Relaxed structures: Fm-3m BaO(100) on P21/c Ba3As14(010)

9 cells of BaO(100) on 2 of Ba3As14(010), with [011] along [001]; the film is strained by +4.4% and −3.1% in the plane and −0.3% along its normal. The learned potential PET-MAD placed the film on the substrate, for up to three pairs of terminations. DFT then relaxed up to 6 Å on each side of the interface, with the rest of the substrate held and the rest of the film rigid, and the same atoms of each slab alone.

The interface (112 As, 87 Ba and 63 O atoms), relaxed in r2SCAN+rVV10:
262
Lattice="6.8462 10.0673 0 -6.9103 10.0673 0 0 0 60.48" pbc="T T F"
As -5.802 8.619 6.6
As 1.077 8.619 6.6
As -4.132 7.128 7.548
As 2.746 7.128 7.548
As 1.454 5.113 7.98
As 1.422 15.18 7.98
As -0.614 8.39 8.223
As -0.646 18.457 8.223
Ba -5.118 10.941 8.756
Ba 1.761 10.941 8.756
As -0.358 6.113 9.145
As -0.39 16.18 9.145
As -3.974 8.13 9.794
As 2.905 8.13 9.794
As 0.6 8.009 10.447
As 0.568 18.076 10.447
As -0.799 1.896 10.495
As -0.832 11.963 10.495
Ba -3.413 5.042 10.622
Ba -3.445 15.109 10.622
As -3.049 11.845 11.337
As 3.83 11.845 11.337
As 0.4 3.762 11.621
As 0.368 13.83 11.621
As 0.667 1.395 12.474
As 0.635 11.462 12.474
Ba -2.136 8.783 12.655
Ba 4.742 8.783 12.655
As -1.202 4.774 13.073
As -1.234 14.841 13.073
As -2.632 12.883 13.51
As 4.247 12.883 13.51
As -4.329 6.353 13.555
As 2.549 6.353 13.555
As -0.874 1.319 14.325
As -0.906 11.387 14.325
As 0.823 7.849 14.369
As 0.791 17.916 14.369
As -4.657 9.808 14.806
As 2.221 9.808 14.806
Ba 1.319 3.749 15.224
Ba 1.287 13.816 15.224
As -2.786 6.428 15.406
As 4.092 6.428 15.406
As -3.081 8.79 16.282
As 3.797 8.79 16.282
As 0.427 6.801 16.543
As 0.395 16.868 16.543
As -2.73 13.23 17.311
As 4.148 13.23 17.311
Ba 0 0 17.36
As -4.212 6.904 17.409
As 2.666 6.904 17.409
Ba -0.032 10.067 17.36
As -0.459 3.266 18.177
As -0.491 13.333 18.177
As -3.861 11.345 18.439
As 3.017 11.345 18.439
As -4.156 13.707 19.314
As 2.722 13.707 19.314
Ba -1.352 6.318 19.496
Ba -1.384 16.386 19.496
As -2.285 10.327 19.914
As 4.593 10.327 19.914
As -0.856 2.218 20.351
As 0.842 8.748 20.396
As -0.888 12.286 20.351
As 0.81 18.815 20.396
As -4.311 7.252 21.21
As 2.567 7.252 21.21
As -2.613 13.781 21.165
As 4.265 13.781 21.165
As 1.17 5.293 21.647
As 1.138 15.361 21.647
Ba -4.807 11.352 22.065
Ba 2.072 11.352 22.065
As -0.701 8.673 22.247
As -0.733 18.74 22.247
As -0.406 6.311 23.122
As -0.438 16.378 23.122
As -3.914 8.3 23.384
As 2.964 8.3 23.384
As -0.757 1.871 24.151
Ba -3.455 5.034 24.201
Ba 3.423 5.034 24.201
As -0.789 11.938 24.151
As 0.725 8.197 24.25
As 0.693 18.264 24.25
As -3.028 11.835 25.018
As 3.85 11.835 25.018
As 0.374 3.756 25.279
As 0.342 13.823 25.279
As 0.669 1.394 26.155
As 0.637 11.462 26.155
Ba -2.136 8.783 26.337
Ba 4.742 8.783 26.337
As -1.202 4.774 26.755
As -1.234 14.841 26.755
As -4.329 6.353 27.236
As 2.549 6.353 27.236
As -2.632 12.883 27.192
As 4.247 12.883 27.192
As -0.874 1.319 28.006
As -0.906 11.387 28.006
As 0.823 7.849 28.051
As 0.791 17.916 28.051
As -4.657 9.808 28.488
As 2.221 9.808 28.488
Ba 1.299 3.747 28.91
Ba 1.33 13.815 29.042
As -2.784 6.441 29.066
As 4.042 6.414 29.126
As -3.047 8.825 29.932
As 3.732 8.758 30.023
As 0.307 6.741 30.184
As 0.42 16.982 30.261
As 4.34 13.068 30.79
Ba -0.093 0.164 31.045
Ba 0.093 9.947 31.015
As 2.502 6.891 31.085
As -4.194 6.969 31.06
As -3.13 12.724 31.086
As -0.779 12.997 31.52
As -0.424 3.313 32.023
As 3.137 11.32 32.149
As 2.622 13.683 32.448
Ba -1.694 15.848 32.518
As -3.913 10.976 32.66
Ba -1.848 5.887 33.154
As -4.182 13.359 33.32
As 4.741 10.417 33.683
As -1.967 10.149 33.754
As -0.684 12.217 33.853
As -0.991 2.429 34.295
As -2.365 13.656 34.798
As 3.886 13.763 35.344
Ba 4.397 10.723 37.219
Ba 1.194 13.015 37.246
O 4.243 13.661 37.162
Ba 0.078 4.214 37.263
Ba -3.207 6.531 37.348
Ba 2.156 7.529 37.325
Ba -0.901 9.737 37.276
Ba -3.944 11.884 37.269
Ba 0.601 18.751 37.328
O -0.508 6.872 37.372
Ba -1.675 15.48 37.441
O 0.324 1.232 37.515
O 2.568 4.831 37.526
O 4.836 8.064 37.484
O -3.578 9.141 37.517
O 1.779 10.282 37.491
O 1.007 15.84 37.481
O -1.226 12.354 37.563
O -0.142 4.156 39.942
Ba 0.255 1.377 40.03
O -3.16 6.332 39.963
Ba -0.508 6.947 40.028
O 2.158 7.507 39.966
O -0.919 9.702 40.004
Ba 1.749 10.33 40.047
O 4.421 10.899 39.978
O -3.956 11.976 39.988
O 1.42 13.103 39.953
Ba 4.056 13.644 39.979
O -1.682 15.354 40.045
O 0.587 18.677 39.974
Ba 2.563 4.7 40.072
Ba 4.825 8.119 40.087
Ba -3.582 9.23 40.082
Ba -1.31 12.531 40.077
Ba 1.005 15.889 40.05
O 0.27 1.354 42.807
Ba -0.121 4.15 42.807
O 2.552 4.709 42.807
Ba -3.185 6.387 42.807
O -0.512 6.947 42.807
Ba 2.161 7.506 42.807
O 4.835 8.065 42.807
O -3.576 9.184 42.807
Ba -0.903 9.743 42.807
O 1.77 10.302 42.807
Ba 4.444 10.862 42.807
Ba -3.967 11.98 42.807
O -1.294 12.54 42.807
Ba 1.379 13.099 42.807
O 4.053 13.658 42.807
Ba -1.685 15.336 42.807
O 0.988 15.895 42.807
Ba 0.597 18.692 42.807
Ba 0.27 1.354 45.557
O -0.121 4.15 45.557
Ba 2.552 4.709 45.557
O -3.185 6.387 45.557
Ba -0.512 6.947 45.557
O 2.161 7.506 45.557
Ba 4.835 8.065 45.557
Ba -3.576 9.184 45.557
O -0.903 9.743 45.557
Ba 1.77 10.302 45.557
O 4.444 10.862 45.557
O -3.967 11.98 45.557
Ba -1.294 12.54 45.557
O 1.379 13.099 45.557
Ba 4.053 13.658 45.557
O -1.685 15.336 45.557
Ba 0.988 15.895 45.557
O 0.597 18.692 45.557
O 0.27 1.354 48.307
Ba -0.121 4.15 48.307
O 2.552 4.709 48.307
Ba -3.185 6.387 48.307
O -0.512 6.947 48.307
Ba 2.161 7.506 48.307
O 4.835 8.065 48.307
O -3.576 9.184 48.307
Ba -0.903 9.743 48.307
O 1.77 10.302 48.307
Ba 4.444 10.862 48.307
Ba -3.967 11.98 48.307
O -1.294 12.54 48.307
Ba 1.379 13.099 48.307
O 4.053 13.658 48.307
Ba -1.685 15.336 48.307
O 0.988 15.895 48.307
Ba 0.597 18.692 48.307
Ba 0.271 1.358 51.074
O -0.13 4.146 51.136
Ba 2.553 4.713 51.074
O -3.194 6.384 51.136
Ba -0.511 6.951 51.074
O 2.152 7.502 51.136
Ba 4.835 8.069 51.074
Ba -3.575 9.188 51.074
O -0.912 9.739 51.136
Ba 1.771 10.306 51.074
O 4.435 10.858 51.136
O -3.976 11.977 51.136
Ba -1.293 12.544 51.074
O 1.37 13.095 51.136
Ba 4.053 13.662 51.074
O -1.694 15.332 51.136
Ba 0.989 15.899 51.074
O 0.588 18.688 51.136
O 0.27 1.337 53.651
O 2.552 4.693 53.651
O -0.512 6.93 53.651
O 4.834 8.049 53.651
O -3.577 9.167 53.651
O 1.77 10.286 53.651
O -1.294 12.523 53.651
O 4.052 13.642 53.651
O 0.988 15.879 53.651
Ba -0.122 4.15 53.786
Ba -3.186 6.387 53.786
Ba 2.16 7.506 53.786
Ba -0.904 9.743 53.786
Ba 4.442 10.861 53.786
Ba -3.969 11.98 53.786
Ba 1.378 13.099 53.786
Ba -1.686 15.336 53.786
Ba 0.596 18.692 53.786

The strained slab of Fm-3m BaO(100) alone (63 Ba and 63 O atoms), relaxed in r2SCAN+rVV10:
126
Lattice="6.8462 10.0673 0 -6.9103 10.0673 0 0 0 30.24" pbc="T T F"
Ba -0.161 4.18 6.905
Ba -3.223 6.417 6.905
Ba 2.123 7.535 6.906
Ba -0.941 9.772 6.904
Ba 4.407 10.891 6.906
Ba -4.005 12.008 6.906
Ba 1.341 13.128 6.905
Ba -1.724 15.364 6.906
Ba 0.558 18.719 6.906
O 0.234 1.252 7.036
O 2.518 4.609 7.036
O -0.546 6.848 7.036
O 4.8 7.965 7.036
O -3.611 9.083 7.036
O 1.734 10.204 7.037
O -1.329 12.44 7.036
O 4.019 13.561 7.036
O 0.953 15.796 7.037
O -0.16 4.155 9.536
O -3.224 6.391 9.537
O 2.122 7.51 9.536
O -0.943 9.747 9.537
O 4.404 10.867 9.536
O -4.007 11.983 9.536
O 1.34 13.103 9.536
O -1.724 15.34 9.536
O 0.557 18.696 9.537
Ba 0.225 1.377 9.613
Ba 2.506 4.733 9.613
Ba -0.558 6.971 9.613
Ba 4.789 8.088 9.613
Ba -3.621 9.208 9.613
Ba 1.725 10.327 9.612
Ba -1.339 12.563 9.612
Ba 4.007 13.683 9.613
Ba 0.943 15.919 9.613
O 0.231 1.363 12.377
Ba -0.16 4.159 12.377
O 2.514 4.719 12.377
Ba -3.224 6.396 12.377
O -0.551 6.956 12.377
Ba 2.122 7.515 12.377
O 4.795 8.074 12.377
O -3.615 9.193 12.377
Ba -0.942 9.752 12.377
O 1.731 10.312 12.377
Ba 4.404 10.871 12.377
Ba -4.006 11.989 12.377
O -1.333 12.549 12.377
Ba 1.34 13.108 12.377
O 4.013 13.667 12.377
Ba -1.724 15.345 12.377
O 0.949 15.905 12.377
Ba 0.558 18.701 12.377
Ba 0.231 1.363 15.127
O -0.16 4.159 15.127
Ba 2.514 4.719 15.127
O -3.224 6.396 15.127
Ba -0.551 6.956 15.127
O 2.122 7.515 15.127
Ba 4.795 8.074 15.127
Ba -3.615 9.193 15.127
O -0.942 9.752 15.127
Ba 1.731 10.312 15.127
O 4.404 10.871 15.127
O -4.006 11.989 15.127
Ba -1.333 12.549 15.127
O 1.34 13.108 15.127
Ba 4.013 13.667 15.127
O -1.724 15.345 15.127
Ba 0.949 15.905 15.127
O 0.558 18.701 15.127
O 0.231 1.363 17.878
Ba -0.16 4.159 17.878
O 2.514 4.719 17.878
Ba -3.224 6.396 17.878
O -0.551 6.956 17.878
Ba 2.122 7.515 17.878
O 4.795 8.074 17.878
O -3.615 9.193 17.878
Ba -0.942 9.752 17.878
O 1.731 10.312 17.878
Ba 4.404 10.871 17.878
Ba -4.006 11.989 17.878
O -1.333 12.549 17.878
Ba 1.34 13.108 17.878
O 4.013 13.667 17.878
Ba -1.724 15.345 17.878
O 0.949 15.905 17.878
Ba 0.558 18.701 17.878
Ba 0.232 1.367 20.645
Ba 2.514 4.723 20.645
Ba -0.55 6.96 20.645
Ba 4.796 8.079 20.645
Ba -3.614 9.197 20.645
Ba 1.732 10.316 20.645
Ba -1.332 12.553 20.645
Ba 4.014 13.671 20.645
Ba 0.95 15.909 20.645
O -0.169 4.156 20.707
O -3.233 6.393 20.707
O 2.114 7.511 20.707
O -0.951 9.749 20.707
O 4.396 10.867 20.707
O -4.015 11.986 20.707
O 1.331 13.104 20.707
O -1.733 15.341 20.707
O 0.549 18.697 20.707
O 0.231 1.346 23.221
O 2.513 4.702 23.221
O -0.551 6.939 23.221
O 4.795 8.058 23.221
O -3.616 9.177 23.221
O 1.731 10.295 23.221
O -1.333 12.532 23.221
O 4.013 13.651 23.221
O 0.949 15.888 23.221
Ba -0.161 4.159 23.356
Ba -3.225 6.396 23.356
Ba 2.121 7.515 23.356
Ba -0.943 9.752 23.356
Ba 4.403 10.871 23.356
Ba -4.008 11.989 23.356
Ba 1.339 13.108 23.356
Ba -1.725 15.345 23.356
Ba 0.557 18.701 23.356
